Relaxed structures from a DFT study of these cases:
- Ta (Im-3m)
- pseudomorphic Ta on Al(100)

They can include metastable forms and reference structures, such as a clean host or a free molecule. Learned potentials proposed many of the starting structures, and made any amorphous part.

Whole layers (Al9Ta), relaxed in r2SCAN+rVV10 with the first 2 atoms held:
10
Lattice="2.821 0 0 0 2.821 0 0 0 38" pbc="T T F"
Al 0 0 2
Al 1.411 1.411 3.995
Al 0 0 5.986
Al 1.411 1.411 7.969
Al 0 0 9.963
Al 1.411 1.411 11.943
Al 0 0 13.924
Al 1.411 1.411 15.942
Al 0 0 18.004
Ta 1.411 1.411 19.953

Whole layers (Al9Ta), relaxed in PBEsol with the first 2 atoms held:
10
Lattice="2.8386 0 0 0 2.8386 0 0 0 38.2364" pbc="T T F"
Al 0 0 2.012
Al 1.419 1.419 4.02
Al 0 0 6.019
Al 1.419 1.419 8.01
Al 0 0 10.013
Al 1.419 1.419 12.002
Al 0 0 13.991
Al 1.419 1.419 16.024
Al 0 0 18.097
Ta 1.419 1.419 20.024

Whole layers (Al9Ta), relaxed in rev-vdW-DF2 with the first 2 atoms held:
10
Lattice="2.8594 0 0 0 2.8594 0 0 0 38.5172" pbc="T T F"
Al 0 0 2.027
Al 1.43 1.43 4.049
Al 0 0 6.063
Al 1.43 1.43 8.066
Al 0 0 10.082
Al 1.43 1.43 12.081
Al 0 0 14.082
Al 1.43 1.43 16.132
Al 0 0 18.22
Ta 1.43 1.43 20.158

Whole layers (Al9Ta), relaxed in RPBE with the first 2 atoms held:
10
Lattice="2.8748 0 0 0 2.8748 0 0 0 38.725" pbc="T T F"
Al 0 0 2.038
Al 1.437 1.437 4.071
Al 0 0 6.096
Al 1.437 1.437 8.113
Al 0 0 10.141
Al 1.437 1.437 12.152
Al 0 0 14.166
Al 1.437 1.437 16.223
Al 0 0 18.323
Ta 1.437 1.437 20.281

Whole layers (Al9Ta2), relaxed in PBEsol with the first 2 atoms held:
11
Lattice="2.8386 0 0 0 2.8386 0 0 0 38.2364" pbc="T T F"
Al 0 0 2.012
Al 1.419 1.419 4.02
Al 0 0 6.02
Al 1.419 1.419 8.011
Al 0 0 10.017
Al 1.419 1.419 12.002
Al 0 0 13.995
Al 1.42 1.42 16.006
Al 0 0 18.068
Ta 1.42 1.42 20.103
Ta 0 0 22.286

Whole layers (Al9Ta2), relaxed in rev-vdW-DF2 with the first 2 atoms held:
11
Lattice="2.8594 0 0 0 2.8594 0 0 0 38.5172" pbc="T T F"
Al 0 0 2.027
Al 1.43 1.43 4.049
Al 0 0 6.063
Al 1.43 1.43 8.065
Al 0 0 10.084
Al 1.43 1.43 12.078
Al 0 0 14.08
Al 1.43 1.43 16.104
Al 0 0 18.181
Ta 1.43 1.43 20.224
Ta 0 0 22.417

Whole layers (Al9Ta2), relaxed in RPBE with the first 2 atoms held:
11
Lattice="2.8748 0 0 0 2.8748 0 0 0 38.725" pbc="T T F"
Al 0 0 2.038
Al 1.437 1.437 4.071
Al 0 0 6.098
Al 1.437 1.437 8.114
Al 0 0 10.146
Al 1.437 1.437 12.155
Al 0 0 14.172
Al 1.437 1.437 16.208
Al 0 0 18.297
Ta 1.437 1.437 20.364
Ta 0 0 22.586

Whole layers (Al9Ta2), relaxed in r2SCAN+rVV10 with the first 2 atoms held:
11
Lattice="2.821 0 0 0 2.821 0 0 0 38" pbc="T T F"
Al 0 0 2
Al 1.411 1.411 3.995
Al 0 0 5.988
Al 1.411 1.411 7.971
Al 0 0 9.97
Al 1.411 1.411 11.95
Al 0 0 13.938
Al 1.411 1.411 15.943
Al 0 0 17.993
Ta 1.411 1.411 20.044
Ta 0 0 22.274

Whole layers (Al9Ta2), relaxed in r2SCAN+rVV10 with the first 2 atoms held:
11
Lattice="2.821 0 0 0 2.821 0 0 0 38" pbc="T T F"
Al 0 0 2
Al 1.411 1.411 3.995
Al 0 0 5.987
Al 1.411 1.411 7.968
Al 0 0 9.965
Al 1.411 1.411 11.947
Al 0 0 13.925
Al 1.411 1.411 15.942
Al 0 0 17.98
Ta 1.411 1.411 20.024
Ta 0 1.411 22.441

Whole layers (Al9Ta2), relaxed in r2SCAN+rVV10 with the first 2 atoms held:
11
Lattice="2.821 0 0 0 2.821 0 0 0 38" pbc="T T F"
Al 0 0 2
Al 1.411 1.411 3.995
Al 0 0 5.992
Al 1.411 1.411 7.974
Al 0 0 9.965
Al 1.411 1.411 11.947
Al 0 0 13.928
Al 1.411 1.411 15.919
Al 0 0 17.897
Ta 1.411 0 20.34
Ta 0 1.411 22.548

Whole layers (Al9Ta2), relaxed in r2SCAN+rVV10 with the first 2 atoms held:
11
Lattice="2.821 0 0 0 2.821 0 0 0 38" pbc="T T F"
Al 0 0 2
Al 1.411 1.411 3.995
Al 0 0 5.997
Al 1.411 1.411 7.985
Al 0 0 9.988
Al 1.411 1.411 11.983
Al 0 0 13.97
Al 1.411 1.411 15.974
Al 0 0 17.971
Ta 1.411 0 20.381
Ta 0 0 22.796

Whole layers (Al9Ta3), relaxed in PBEsol with the first 2 atoms held:
12
Lattice="2.8386 0 0 0 2.8386 0 0 0 38.2364" pbc="T T F"
Al 0 0 2.012
Al 1.419 1.419 4.02
Al 0 0 6.02
Al 1.419 1.419 8.009
Al 2.838 2.838 10.015
Al 1.419 1.419 12.001
Al 2.838 2.838 13.986
Al 1.419 1.419 16.017
Al 2.838 2.838 18.068
Ta 1.419 1.419 20.061
Ta 2.838 2.838 22.402
Ta 1.419 1.419 24.559

Whole layers (Al9Ta3), relaxed in rev-vdW-DF2 with the first 2 atoms held:
12
Lattice="2.8594 0 0 0 2.8594 0 0 0 38.5172" pbc="T T F"
Al 0 0 2.027
Al 1.43 1.43 4.049
Al 0 0 6.061
Al 1.43 1.43 8.061
Al 0 0 10.079
Al 1.43 1.43 12.074
Al 0 0 14.067
Al 1.43 1.43 16.113
Al 0 0 18.176
Ta 1.43 1.43 20.177
Ta 0 0 22.526
Ta 1.43 1.43 24.693

Whole layers (Al9Ta3), relaxed in RPBE with the first 2 atoms held:
12
Lattice="2.8748 0 0 0 2.8748 0 0 0 38.725" pbc="T T F"
Al 0 0 2.038
Al 1.437 1.437 4.071
Al 0 0 6.095
Al 1.437 1.437 8.108
Al 0 0 10.137
Al 1.437 1.437 12.145
Al 0 0 14.153
Al 1.437 1.437 16.208
Al 0 0 18.285
Ta 1.437 1.437 20.309
Ta 0 0 22.695
Ta 1.437 1.437 24.893

Whole layers (Al9Ta3), relaxed in r2SCAN+rVV10 with the first 2 atoms held:
12
Lattice="2.821 0 0 0 2.821 0 0 0 38" pbc="T T F"
Al 0 0 2
Al 1.411 1.411 3.995
Al 0 0 5.986
Al 1.411 1.411 7.968
Al 0 0 9.965
Al 1.411 1.411 11.944
Al 0 0 13.923
Al 1.411 1.411 15.942
Al 0 0 17.98
Ta 1.411 1.411 19.993
Ta 0 0 22.372
Ta 1.41 1.41 24.586

Whole layers (Al9Ta3), relaxed in r2SCAN+rVV10 with the first 2 atoms held:
12
Lattice="2.821 0 0 0 2.821 0 0 0 38" pbc="T T F"
Al 0 0 2
Al 1.411 1.411 3.995
Al 0 0 5.99
Al 1.411 1.411 7.976
Al 0 0 9.979
Al 1.411 1.411 11.963
Al 0 0 13.948
Al 1.411 1.411 15.969
Al 0 0 18.013
Ta 1.411 1.411 20.035
Ta 0 0 22.396
Ta 1.41 0 24.792

Whole layers (Al9Ta3), relaxed in r2SCAN+rVV10 with the first 2 atoms held:
12
Lattice="2.821 0 0 0 2.821 0 0 0 38" pbc="T T F"
Al 0 0 2
Al 1.411 1.411 3.995
Al 0 0 5.989
Al 1.411 1.411 7.975
Al 0 0 9.971
Al 1.411 1.411 11.957
Al 0 0 13.936
Al 1.411 1.411 15.956
Al 0 0 18.008
Ta 1.411 1.411 20.019
Ta 0 1.411 22.583
Ta 1.41 0 24.801

Whole layers (Al9Ta3), relaxed in r2SCAN+rVV10 with the first 2 atoms held:
12
Lattice="2.821 0 0 0 2.821 0 0 0 38" pbc="T T F"
Al 0 0 2
Al 1.411 1.411 3.995
Al 0 0 5.991
Al 1.411 1.411 7.978
Al 0 0 9.978
Al 1.411 1.411 11.967
Al 0 0 13.951
Al 1.411 1.411 15.97
Al 0 0 18.021
Ta 1.411 1.411 20.04
Ta 0 1.411 22.561
Ta 1.41 1.411 24.954

Whole layers (Al9Ta3), relaxed in r2SCAN+rVV10 with the first 2 atoms held:
12
Lattice="2.821 0 0 0 2.821 0 0 0 38" pbc="T T F"
Al 0 0 2
Al 1.411 1.411 3.995
Al 0 0 5.997
Al 1.411 1.411 7.987
Al 0 0 9.988
Al 1.411 1.411 11.979
Al 0 0 13.969
Al 1.411 1.411 15.967
Al 0 0 17.964
Ta 1.411 0 20.378
Ta 0 1.411 22.718
Ta 1.41 0 24.938

Whole layers (Al9Ta3), relaxed in r2SCAN+rVV10 with the first 2 atoms held:
12
Lattice="2.821 0 0 0 2.821 0 0 0 38" pbc="T T F"
Al 0 0 2
Al 1.411 1.411 3.995
Al 0 0 5.994
Al 1.411 1.411 7.982
Al 0 0 9.98
Al 1.411 1.411 11.967
Al 0 0 13.951
Al 1.411 1.411 15.951
Al 0 0 17.935
Ta 1.411 0 20.361
Ta 0 1.411 22.688
Ta 1.41 1.411 25.087

Whole layers (Al9Ta3), relaxed in r2SCAN+rVV10 with the first 2 atoms held:
12
Lattice="2.821 0 0 0 2.821 0 0 0 38" pbc="T T F"
Al 0 0 2
Al 1.411 1.411 3.995
Al 0 0 6.002
Al 1.411 1.411 7.994
Al 0 0 9.998
Al 1.411 1.411 11.999
Al 0 0 13.984
Al 1.411 1.411 15.994
Al 0 0 17.997
Ta 1.411 0 20.37
Ta 0 0 22.924
Ta 1.41 1.411 25.14

Whole layers (Al9Ta3), relaxed in r2SCAN+rVV10 with the first 2 atoms held:
12
Lattice="2.821 0 0 0 2.821 0 0 0 38" pbc="T T F"
Al 0 0 2
Al 1.411 1.411 3.995
Al 0 0 6.001
Al 1.411 1.411 7.993
Al 0 0 9.999
Al 1.411 1.411 11.997
Al 0 0 13.987
Al 1.411 1.411 15.994
Al 0 0 17.998
Ta 1.411 0 20.379
Ta 0 0 22.882
Ta 1.41 0 25.263

Whole layers (Al9Ta, net moment 0.2 μB), relaxed in r2SCAN+rVV10 with the first 2 atoms held:
10
Lattice="2.821 0 0 0 2.821 0 0 0 38" pbc="T T F"
Al 0 0 2
Al 1.411 1.411 3.995
Al 0 0 5.976
Al 1.411 1.411 7.961
Al 0 0 9.938
Al 1.411 1.411 11.905
Al 0 0 13.894
Al 1.411 1.411 15.945
Ta 0 0 17.994
Al 1.411 1.411 20.027

Whole layers (Al9Ta), relaxed in PBEsol with the first 2 atoms held:
10
Lattice="2.8386 0 0 0 2.8386 0 0 0 38.2364" pbc="T T F"
Al 0 0 2.012
Al 1.419 1.419 4.02
Al 0 0 6.008
Al 1.419 1.419 8.006
Al 0 0 9.991
Al 1.419 1.419 11.967
Al 0 0 13.972
Al 1.419 1.419 16.033
Ta 0 0 18.059
Al 1.419 1.419 20.068

Whole layers (Al9Ta), relaxed in rev-vdW-DF2 with the first 2 atoms held:
10
Lattice="2.8594 0 0 0 2.8594 0 0 0 38.5172" pbc="T T F"
Al 0 0 2.027
Al 1.43 1.43 4.049
Al 0 0 6.049
Al 1.43 1.43 8.062
Al 0 0 10.059
Al 1.43 1.43 12.045
Al 0 0 14.065
Al 1.43 1.43 16.139
Ta 0 0 18.172
Al 1.43 1.43 20.198

Whole layers (Al9Ta), relaxed in RPBE with the first 2 atoms held:
10
Lattice="2.8748 0 0 0 2.8748 0 0 0 38.725" pbc="T T F"
Al 0 0 2.038
Al 1.437 1.437 4.071
Al 0 0 6.085
Al 1.437 1.437 8.109
Al 0 0 10.119
Al 1.437 1.437 12.119
Al 0 0 14.149
Al 1.437 1.437 16.238
Ta 0 0 18.296
Al 1.437 1.437 20.344
